Relaxed structures: P63/mmc Pm(0001) on I4/mmm Pr2O2Te(101)

10 cells of Pm(0001) on 4 of Pr2O2Te(101), with [1-210] along [1-1-1]; the film is strained by −0.1% and −4.4% in the plane and +3.3% along its normal. The learned potential PET-MAD placed the film on the substrate, for up to three pairs of terminations. DFT then relaxed up to 6 Å on each side of the interface, with the rest of the substrate held and the rest of the film rigid, and the same atoms of each slab alone.

The interface (O40Pm40Pr40Te20), relaxed in r2SCAN+rVV10:
140
Lattice="2.0392 6.7977 0 -14.2744 6.7977 0 0 0 44.8" pbc="T T F"
Pr 0 0.41 7.262
Pr -10.196 7.208 7.262
Pr -6.118 7.208 7.262
Pr -2.039 7.208 7.262
O -2.039 1.417 7.4
O -12.235 8.215 7.4
O -8.157 8.215 7.4
O -4.078 8.215 7.4
Te -8.156 4.768 8.331
Te -4.078 4.768 8.331
Te 0.001 4.768 8.331
Te -10.195 11.565 8.331
O 0.001 1.121 9.373
O -10.195 7.918 9.373
O -6.117 7.918 9.373
O -2.039 7.918 9.373
Pr -2.039 2.297 9.635
Pr -12.235 9.095 9.635
Pr -8.157 9.095 9.635
Pr -4.078 9.095 9.635
Pr -10.196 6.18 11.012
Pr -6.118 6.18 11.012
Pr -2.039 6.18 11.012
Pr -12.235 12.978 11.012
O -12.235 7.368 11.317
O -8.157 7.368 11.317
O -4.078 7.368 11.317
O 0 7.368 11.317
Te -4.078 3.67 12.312
Te 0 3.67 12.312
Te -10.196 10.468 12.312
Te -6.118 10.468 12.312
O -10.196 6.763 13.285
O -6.118 6.763 13.285
O -2.039 6.763 13.285
O -12.235 13.561 13.285
Pr -2.039 1.093 13.639
Pr -12.235 7.89 13.639
Pr -8.157 7.89 13.639
Pr -4.078 7.89 13.639
Pr -10.196 5.025 14.876
Pr -6.118 5.025 14.876
Pr -2.039 5.025 14.876
Pr -12.235 11.822 14.876
O -12.235 6.152 15.23
O -8.157 6.152 15.23
O -4.078 6.152 15.23
O 0 6.152 15.23
Te -4.078 2.447 16.203
Te 0 2.447 16.203
Te -10.196 9.245 16.203
Te -6.118 9.245 16.203
O -10.196 5.54 17.175
O -6.118 5.54 17.175
O -2.039 5.54 17.175
O -12.235 12.338 17.175
Pr -12.235 6.667 17.53
Pr -8.157 6.667 17.53
Pr -4.078 6.667 17.53
Pr 0 6.667 17.53
Pr -6.118 3.801 18.766
Pr -2.039 3.801 18.766
Pr -12.235 10.599 18.766
Pr -8.157 10.599 18.766
O -8.157 4.928 19.121
O -4.078 4.928 19.121
O 0 4.928 19.121
O -10.196 11.726 19.121
Te 0 1.224 20.093
Te -10.196 8.021 20.093
Te -6.118 8.021 20.093
Te -2.039 8.021 20.093
O -6.118 4.334 21.06
O -2.041 4.333 21.059
O -12.236 11.134 21.058
O -8.157 11.133 21.059
Pr -8.156 5.455 21.421
Pr -4.078 5.453 21.423
Pr -0.002 5.455 21.421
Pr -10.197 12.255 21.419
Pr -2.04 2.575 22.641
Pr -12.235 9.376 22.634
Pr -8.157 9.378 22.64
Pr -4.078 9.374 22.639
O -4.079 3.693 22.971
O -0.002 3.694 22.967
O -10.196 10.496 22.966
O -6.118 10.493 22.968
Te -0.009 0.009 24.082
Te -10.201 6.808 24.088
Te -6.129 6.803 24.097
Te -2.048 6.802 24.087
O -6.12 3.097 24.938
O -2.039 3.097 24.942
O -12.234 9.909 24.929
O -8.159 9.911 24.94
Pr -8.154 4.274 25.276
Pr -4.078 4.26 25.286
Pr -0.003 4.266 25.276
Pr -10.203 11.082 25.271
Pm -2.09 1.358 26.437
Pm -12.278 8.173 26.42
Pm -8.201 8.181 26.431
Pm -4.125 8.165 26.438
Pm -10.282 5.999 28.549
Pm -12.25 12.772 28.543
Pm -2.122 5.909 28.56
Pm -6.218 5.964 28.563
Pm -4.147 2.926 29.028
Pm -0.018 2.939 29.026
Pm -10.236 9.706 29.022
Pm -6.148 9.746 29.018
Pm -0.077 7.416 31.134
Pm -4.106 7.497 31.186
Pm -12.4 7.601 31.245
Pm -8.256 7.694 31.248
Pm -6.124 4.568 31.636
Pm -12.079 11.31 31.635
Pm -8.086 11.459 31.614
Pm -1.991 4.401 31.651
Pm -2.171 2.267 34.444
Pm -8.084 4.306 34.444
Pm -4.618 4.986 34.444
Pm -1.151 5.666 34.444
Pm -10.531 7.025 34.444
Pm -7.065 7.705 34.444
Pm -3.598 8.385 34.444
Pm -12.978 9.744 34.444
Pm -9.512 10.424 34.444
Pm -11.959 13.143 34.444
Pm -0.176 1.601 37.425
Pm -6.09 3.64 37.425
Pm -2.623 4.32 37.425
Pm 0.844 5 37.425
Pm -8.537 6.359 37.425
Pm -5.07 7.039 37.425
Pm -1.603 7.719 37.425
Pm -10.984 9.078 37.425
Pm -7.517 9.758 37.425
Pm -9.964 12.477 37.425

The strained slab of P63/mmc Pm(0001) alone (Pm40), relaxed in r2SCAN+rVV10:
40
Lattice="2.0392 6.7977 0 -14.2744 6.7977 0 0 0 23.04" pbc="T T F"
Pm -2.205 2.028 7.405
Pm -8.12 4.077 7.375
Pm -4.652 4.769 7.381
Pm -1.19 5.437 7.4
Pm -10.569 6.79 7.401
Pm -7.119 7.454 7.353
Pm -3.625 8.139 7.397
Pm -13.003 9.515 7.359
Pm -9.531 10.197 7.41
Pm -12.002 12.912 7.37
Pm -4.275 2.781 10.232
Pm -0.793 3.445 10.228
Pm -6.711 5.487 10.217
Pm -3.242 6.177 10.222
Pm 0.225 6.856 10.242
Pm -12.63 7.531 10.204
Pm -9.152 8.219 10.235
Pm -5.702 8.876 10.197
Pm -11.613 10.928 10.225
Pm -8.135 11.62 10.23
Pm -2.263 1.959 13.258
Pm -8.177 3.999 13.258
Pm -4.71 4.678 13.258
Pm -1.244 5.358 13.258
Pm -10.624 6.718 13.258
Pm -7.157 7.397 13.258
Pm -3.691 8.077 13.258
Pm -13.071 9.437 13.258
Pm -9.604 10.117 13.258
Pm -12.052 12.836 13.258
Pm -0.269 1.293 16.239
Pm -6.182 3.333 16.239
Pm -2.716 4.012 16.239
Pm 0.751 4.692 16.239
Pm -8.63 6.052 16.239
Pm -5.163 6.731 16.239
Pm -1.696 7.411 16.239
Pm -11.077 8.771 16.239
Pm -7.61 9.451 16.239
Pm -10.057 12.17 16.239
